Relaxed crystal structures

Ba5YO6 (C2/m), relaxed in r2SCAN:
{"group": "C2/m", "cell": {"a": 6.614, "b": 11.473, "c": 6.567, "beta": 109.49}, "sites": [["Ba", "2a", 0, 0, 0], ["Ba", "4g", 0, 0.3346, 0], ["Ba", "4h", 0, 0.1672, 0.5], ["Y", "2d", 0, 0.5, 0.5], ["O", "4i", 0.2862, 0, 0.728], ["O", "8j", 0.2186, 0.3558, 0.7207]]}

Ba5ScO6 (C2/m), relaxed in r2SCAN:
{"group": "C2/m", "cell": {"a": 6.529, "b": 11.345, "c": 6.451, "beta": 109.44}, "sites": [["Ba", "2a", 0, 0, 0], ["Ba", "4g", 0, 0.3365, 0], ["Ba", "4h", 0, 0.1676, 0.5], ["Sc", "2d", 0, 0.5, 0.5], ["O", "4i", 0.2939, 0, 0.7218], ["O", "8j", 0.2088, 0.3628, 0.7111]]}

Ra5YO6 (C2/m), relaxed in r2SCAN:
{"group": "C2/m", "cell": {"a": 6.791, "b": 11.85, "c": 6.729, "beta": 109.21}, "sites": [["Ra", "2a", 0, 0, 0], ["Ra", "4g", 0, 0.3365, 0], ["Ra", "4h", 0, 0.1679, 0.5], ["Y", "2d", 0, 0.5, 0.5], ["O", "4i", 0.2919, 0, 0.7259], ["O", "8j", 0.2123, 0.3605, 0.714]]}

Sr5YO6 (C2/m), relaxed in r2SCAN:
{"group": "C2/m", "cell": {"a": 6.232, "b": 10.788, "c": 6.218, "beta": 109.53}, "sites": [["Sr", "2a", 0, 0, 0], ["Sr", "4g", 0, 0.3324, 0], ["Sr", "4h", 0, 0.1665, 0.5], ["Y", "2d", 0, 0.5, 0.5], ["O", "4i", 0.2698, 0, 0.7359], ["O", "8j", 0.2331, 0.3454, 0.7349]]}

Ra5ScO6 (C2/m), relaxed in r2SCAN:
{"group": "C2/m", "cell": {"a": 6.696, "b": 11.761, "c": 6.596, "beta": 108.95}, "sites": [["Ra", "2a", 0, 0, 0], ["Ra", "4g", 0, 0.339, 0], ["Ra", "4h", 0, 0.1683, 0.5], ["Sc", "2d", 0, 0.5, 0.5], ["O", "4i", 0.2972, 0, 0.7214], ["O", "8j", 0.202, 0.3679, 0.7039]]}

Sr5LaO6 (C2/m), relaxed in r2SCAN:
{"group": "C2/m", "cell": {"a": 6.314, "b": 10.934, "c": 6.308, "beta": 109.47}, "sites": [["Sr", "2a", 0, 0, 0], ["Sr", "4g", 0, 0.3318, 0], ["Sr", "4h", 0, 0.1665, 0.5], ["La", "2d", 0, 0.5, 0.5], ["O", "4i", 0.2573, 0, 0.7451], ["O", "8j", 0.2441, 0.3377, 0.745]]}
